Relaxed surfaces of Rb3BiO (Cm)

Miller indices refer to the conventional cell with roughly a = 10.8 Å, b = 19.0 Å, c = 6.3 Å, beta = 124.0°. A slab's termination, or an adsorbate's site, needn't be the most stable one. Unless it was free, the lattice is the bulk crystal's, which may come from another functional.

A (20-1) slab (9 Bi, 9 O and 27 Rb atoms), relaxed in r2SCAN+rVV10 with the first 15 atoms held:
45
Lattice="10.9787 0 0 -5.4038 9.5567 0 0 0 30.101" pbc="T T F"
Rb 5.634 2.712 13.01
Rb -0.413 6.239 13.01
Rb 0.025 0.043 13.433
Rb 6.892 6.17 14.061
Rb 1.978 9.036 14.061
Rb 1.861 3.19 14.456
O 4.447 4.598 14.519
O 1.814 6.134 14.519
O 4.48 7.679 14.788
Bi 9.072 2.968 15.275
Bi -1.881 9.358 15.275
Bi 3.544 6.075 15.625
Rb 5.464 2.853 16.522
Rb -0.206 6.161 16.522
Rb 5.452 9.346 17.091
Rb 8.672 3.008 8.048
Rb -1.65 9.029 8.048
Rb 3.823 6.553 8.483
Rb 4.906 3.02 9.037
Rb 0.214 5.757 9.037
Rb 0.097 0.167 9.06
O 2.635 1.414 9.544
O -0.066 2.989 9.544
O 2.659 4.558 9.852
Bi 7.307 6.155 10.013
Bi 1.761 9.39 10.013
Bi 1.696 2.907 10.604
Rb 8.909 2.95 11.518
Rb -1.817 9.207 11.518
Rb 3.607 6.184 12.094
Rb 7.443 5.945 18.142
Rb 1.511 9.405 18.142
Rb 1.828 3.134 18.219
Rb 9.203 2.7 19.318
Rb -2.179 9.34 19.318
O 6.334 7.792 19.744
O 3.665 9.349 19.744
O 0.777 1.331 19.783
Rb 3.74 6.412 19.781
Bi 5.374 3.032 20.146
Bi -0.006 6.17 20.146
Bi 5.447 9.337 20.775
Rb 7.479 5.928 21.716
Rb 1.479 9.428 21.716
Rb 1.852 3.175 21.779

A (010) slab (6 Bi, 6 O and 18 Rb atoms), relaxed in r2SCAN+rVV10:
30
Lattice="6.2599 0 0 -0.2537 8.9433 0 0 0 32.384" pbc="T T F"
Rb 5.409 4.805 7.827
Rb 2.479 2.451 8.333
Rb 5.373 8.772 8.598
Bi 2.305 6.572 8.7
O 4.717 2.455 9.678
Bi 5.977 2.433 11.309
O 0.069 0.426 11.382
Rb 3.082 0.189 11.546
Rb 3.038 4.495 11.6
Rb -0.054 6.765 11.602
O 4.583 2.5 12.832
Rb 5.803 0.18 14.271
Rb 5.7 4.454 14.661
Bi 2.561 6.689 14.689
Rb 2.867 2.414 14.989
Rb 5.87 6.886 17.395
Bi 5.818 2.217 17.695
Rb 2.443 8.926 17.723
Rb 2.546 4.652 18.113
O 1.326 6.971 19.552
Rb 0.035 0.024 20.784
Rb 3.203 2.293 20.781
Rb 6.085 4.66 20.838
O 3.073 4.898 21.001
Bi 2.721 6.904 21.075
O 1.461 6.927 22.706
Bi 5.562 2.1 23.684
Rb 2.37 4.301 23.786
Rb 5.482 6.922 24.051
Rb 2.405 0.334 24.557

A (20-1) slab (18 Bi, 18 O and 54 Rb atoms), relaxed in r2SCAN+rVV10 with the first 36 atoms held:
90
Lattice="10.9787 0 0 -0.1711 19.1135 0 0 0 31.0803" pbc="T T F"
Rb 4.991 3.317 13.01
Rb 0.059 6.845 13.01
Rb 10.395 12.874 13.01
Rb 5.463 16.402 13.01
Rb 5.429 9.514 13.433
Rb -0.146 19.071 13.433
Rb 7.382 0.521 14.061
Rb 1.317 3.387 14.061
Rb 1.807 10.078 14.061
Rb 6.721 12.944 14.061
O 7.217 3.423 14.519
O 9.85 4.959 14.519
Rb 7.265 6.367 14.456
O 1.643 12.98 14.519
O 4.275 14.516 14.519
Rb 1.69 15.924 14.456
O 9.884 1.877 14.788
O 4.309 11.434 14.788
Bi 3.522 0.199 15.275
Bi 3.497 6.588 15.275
Bi 8.926 9.756 15.275
Bi 8.901 16.145 15.275
Bi 8.948 3.482 15.625
Bi 3.373 13.039 15.625
Rb 5.198 3.396 16.522
Rb 10.868 6.704 16.522
Rb 10.602 12.953 16.522
Rb 5.293 16.26 16.522
Rb 10.856 0.211 17.091
Rb 5.281 9.767 17.091
Rb 6.848 0.134 18.07
Rb 1.916 3.662 18.07
Rb 1.273 9.691 18.07
Rb 7.32 13.218 18.07
Rb 7.286 6.331 18.493
Rb 1.711 15.887 18.493
Rb 3.885 0.632 8.161
Rb 9.289 10.189 8.161
Rb 9.378 2.808 8.488
Rb 3.804 12.365 8.488
Rb 10.812 6.486 8.812
Rb 5.237 16.042 8.812
Rb 5.676 4.157 9.151
Rb 5.558 8.943 9.227
Rb 0.101 13.714 9.151
Rb -0.017 18.499 9.227
O 8.278 8.098 9.437
O 2.703 17.655 9.437
O 8.355 4.957 9.604
O 2.78 14.514 9.604
Bi 7.167 0.311 10.282
Bi 1.726 3.22 10.27
Bi 1.592 9.868 10.282
Bi 7.13 12.777 10.27
O 5.813 6.525 10.574
O 0.238 16.081 10.574
Bi 7.849 6.575 10.744
Bi 2.274 16.132 10.744
Rb 3.296 6.57 11.317
Rb 8.7 16.126 11.317
Rb 3.643 0.317 11.548
Rb 9.047 9.873 11.548
Rb 9.084 3.304 12.027
Rb 3.509 12.86 12.027
Rb 3.641 6.965 18.846
Rb 9.045 16.522 18.846
Rb 3.222 0.191 19.278
Rb 8.626 9.747 19.278
O 9.065 0.141 19.713
O 0.794 1.58 19.682
Rb 9.178 3.089 19.65
O 3.49 9.698 19.713
O 6.198 11.137 19.682
Rb 3.603 12.646 19.65
Bi 5.401 3.441 20.3
Bi 0.129 6.444 20.311
O 6.085 7.992 20.268
Bi 10.804 12.998 20.3
Bi 5.533 16 20.311
O 0.51 17.548 20.268
Bi 10.777 0.203 20.852
Bi 5.202 9.76 20.852
Rb 6.862 0.258 21.718
Rb 1.803 3.26 21.704
Rb 1.287 9.815 21.718
Rb 7.207 12.817 21.704
Rb 7.901 6.452 22.041
Rb 2.326 16.009 22.041
Rb 4.091 6.354 22.097
Rb 9.495 15.911 22.097

A (33-1) slab (12 Bi, 12 O and 36 Rb atoms), relaxed in r2SCAN+rVV10 with the first 17 atoms held:
60
Lattice="10.9062 0 0 0.1496 15.5925 0 0 0 28.3514" pbc="T T F"
O 4.656 2.263 12.626
O 6.31 4.868 12.844
Rb 2.03 1.998 13.686
Rb 9.105 4.522 13.676
Bi 9.456 8.569 13.731
Bi 2.267 13.766 13.749
Rb 1.739 5.955 13.822
Rb 9.61 12.391 13.806
Rb 2.435 9.714 13.989
Rb 5.733 15.443 14.038
O 7.306 2.238 14.131
Bi 5.607 3.39 14.057
Rb 9.55 0.752 14.157
Rb 5.568 7.448 14.194
Rb 5.591 11.667 14.225
O 2.932 7.408 15.748
O 4.586 10.013 15.966
Rb 7.158 13.854 7.587
Rb 9.43 1.684 8.1
O 8.25 15.383 9.549
O 6.246 12.981 9.865
Rb 0.74 6.767 9.966
Rb 3.797 12.038 10.326
Rb 7.291 10.448 10.575
Rb 10.964 14.756 10.585
Rb 3.491 0.664 10.829
Bi 0.29 3.146 10.775
Rb 4.089 4.617 10.871
Bi 3.938 8.419 10.875
Bi 7.53 14.087 11.008
O 9.072 12.731 11.055
Rb 7.366 6.658 11.169
Rb 0.22 10.772 11.151
Rb 7.394 2.275 11.261
Rb 7.385 9.589 16.632
Rb 7.535 1.799 16.833
Bi 0.226 3.355 16.902
Rb 0.342 7.153 16.877
Bi 7.854 13.652 16.926
Rb 10.922 11.2 16.967
Rb 3.828 5.001 17.228
Rb 7.798 5.894 17.224
Bi 3.844 8.558 17.192
Rb 1.004 14.98 17.152
Rb 3.823 12.677 17.267
O 5.533 7.407 17.372
O 1.254 12.52 18.968
O 2.966 15.07 19.132
Rb 2.841 2.135 19.465
Bi 9.387 8.806 19.694
Rb 6.252 11.112 19.713
Rb 5.641 15.083 19.698
Rb 9.412 1.375 19.754
Bi 6.355 3.416 19.811
O 4.033 12.364 20.14
Rb 9.696 12.483 20.09
Rb 6.031 7.015 20.216
Rb 1.951 10.082 20.331
Bi 2.383 13.555 20.366
Rb 9.851 5.294 20.529

A (33-1) slab (12 Bi, 12 O and 36 Rb atoms), relaxed in r2SCAN+rVV10 with the first 17 atoms held:
60
Lattice="10.9062 0 0 0.1496 15.5925 0 0 0 28.3514" pbc="T T F"
O 4.656 2.263 12.626
O 6.31 4.868 12.844
Rb 2.03 1.998 13.686
Rb 9.105 4.522 13.676
Bi 9.456 8.569 13.731
Bi 2.267 13.766 13.749
Rb 1.739 5.955 13.822
Rb 9.61 12.391 13.806
Rb 2.435 9.714 13.989
Rb 5.733 15.443 14.038
O 7.306 2.238 14.131
Bi 5.607 3.39 14.057
Rb 9.55 0.752 14.157
Rb 5.568 7.448 14.194
Rb 5.591 11.667 14.225
O 2.932 7.408 15.748
O 4.586 10.013 15.966
Rb 7.059 13.968 7.583
Rb 9.446 1.684 8.099
O 8.252 15.394 9.571
Rb 0.758 6.764 9.943
O 6.253 12.985 9.866
Rb 3.802 12.051 10.329
Rb 7.301 10.455 10.539
Rb 10.965 14.758 10.575
Rb 3.482 0.685 10.813
Bi 0.286 3.164 10.79
Rb 4.095 4.618 10.872
Bi 3.945 8.426 10.886
Bi 7.538 14.082 11.016
O 9.083 12.729 11.063
Rb 7.378 6.652 11.168
Rb 0.227 10.776 11.15
Rb 7.396 2.27 11.255
Rb 7.387 9.594 16.633
Rb 7.539 1.803 16.831
Bi 0.226 3.361 16.917
Rb 0.343 7.161 16.877
Bi 7.857 13.655 16.934
Rb 10.93 11.218 16.963
Rb 3.828 4.998 17.224
Rb 7.799 5.893 17.212
Bi 3.848 8.556 17.191
Rb 1.013 14.994 17.152
Rb 3.828 12.684 17.266
O 5.536 7.404 17.366
O 1.259 12.53 18.97
O 2.97 15.082 19.135
Rb 2.84 2.146 19.485
Bi 9.392 8.813 19.692
Rb 6.255 11.122 19.723
Rb 5.644 15.095 19.693
Rb 9.408 1.373 19.757
Bi 6.355 3.422 19.813
O 4.037 12.375 20.141
Rb 9.7 12.49 20.092
Rb 6.035 7.018 20.211
Rb 1.959 10.093 20.324
Bi 2.388 13.566 20.368
Rb 9.852 5.293 20.516

A (22-1) slab (9 Bi, 9 O and 27 Rb atoms), relaxed in r2SCAN+rVV10 with the first 15 atoms held:
45
Lattice="10.9062 0 0 1.8733 10.9042 0 0 0 28.8404" pbc="T T F"
Rb 9.479 5.436 12.414
Rb 5.749 8.054 13.005
Rb 1.729 7.24 13.199
Bi 9.311 9.387 13.345
O 9.977 2.723 13.439
Rb 10.904 0.008 14.102
Rb 7.35 2.166 14.379
O 11.631 5.157 14.394
Rb 3.965 0.837 14.474
O 1.721 2.268 14.874
Bi 10.928 3.393 15.133
Rb 3.519 4.587 15.092
Rb 7.06 5.918 15.642
Bi 3.87 8.448 16.304
Rb 10.889 7.242 16.426
Rb 0.75 1.268 7.925
Rb 7.817 4.262 8.039
Rb 3.455 3.499 8.9
Rb 3.502 7.415 9
Bi 11.074 5.116 9.067
O 2.359 9.911 9.421
Rb 10.886 8.783 9.663
O 2.549 1.26 10.024
Rb 7.352 7.558 10.088
O 5.233 9.171 10.464
Rb 5.207 0.544 10.594
Bi 3.683 10.457 10.887
Rb 9.034 1.916 11.153
Bi 5.768 4.392 11.604
Rb 1.771 3.272 12.055
Rb 7.62 9.53 17.02
Rb 9.011 0.374 17.29
Rb 2.26 1.044 17.423
Bi 5.676 2.644 17.82
O 8.177 6.882 17.958
O 9.927 9.337 18.755
Rb 9.032 4.188 18.855
Rb 5.649 6.358 18.918
Rb 1.927 4.707 19.222
O 10.947 6.493 19.168
Rb 1.81 8.796 19.521
Bi 9.272 7.574 19.579
Bi 11.121 1.563 20.287
Rb 7.701 0.493 20.622
Rb 3.674 1.449 21.055

A (31-1) slab (9 Bi, 9 O and 27 Rb atoms), relaxed in r2SCAN+rVV10 with the first 19 atoms held:
45
Lattice="10.9787 0 0 -3.5469 13.7082 0 0 0 26.323" pbc="T T F"
Bi 7.215 0.105 11.318
Rb 8.916 3.532 11.298
Rb -0.413 7.135 11.533
Rb 1.978 10.122 11.478
Rb 3.607 0.458 12.519
Rb 6.892 7.458 12.536
Bi -1.881 10.87 12.487
O 4.48 9.13 12.653
Rb 5.634 3.857 12.835
O 1.814 7.594 12.974
O 4.447 6.167 13.541
Rb 1.861 4.835 14.003
Bi 3.544 7.947 14.024
Rb 0.025 1.532 14.214
Rb 5.452 11.529 14.179
Bi 9.072 4.931 14.845
Rb -0.206 8.358 14.826
Rb 7.382 1.241 15.005
Rb 1.444 11.962 15.061
Rb -0.028 4.992 7.859
Rb 8.424 2.076 8.282
Rb 4.369 3.628 8.483
Rb 8.564 9.175 8.601
Bi 7.329 5.879 9.091
Rb 0.677 13.364 9.177
O -0.16 2.709 9.405
O 2.145 4.816 9.533
O 2.751 1.708 9.949
Rb -3.294 13.696 10.067
Bi 1.472 3.188 10.581
Rb 3.728 6.714 10.737
Rb 5.61 10.591 10.788
Bi 3.462 1.966 15.82
O 9.869 0.219 16.158
Rb 5.462 5.074 16.175
Rb -2.266 12.262 16.16
O 3.574 12.534 16.595
O 6.131 10.958 16.924
Rb 7.631 8.853 17.321
Rb 0.071 2.317 17.546
Rb 3.608 9.77 17.632
Bi 5.378 12.753 17.561
Bi 0.069 9.93 18.048
Rb -0.114 6.333 18.173
Rb 1.486 13.424 18.397
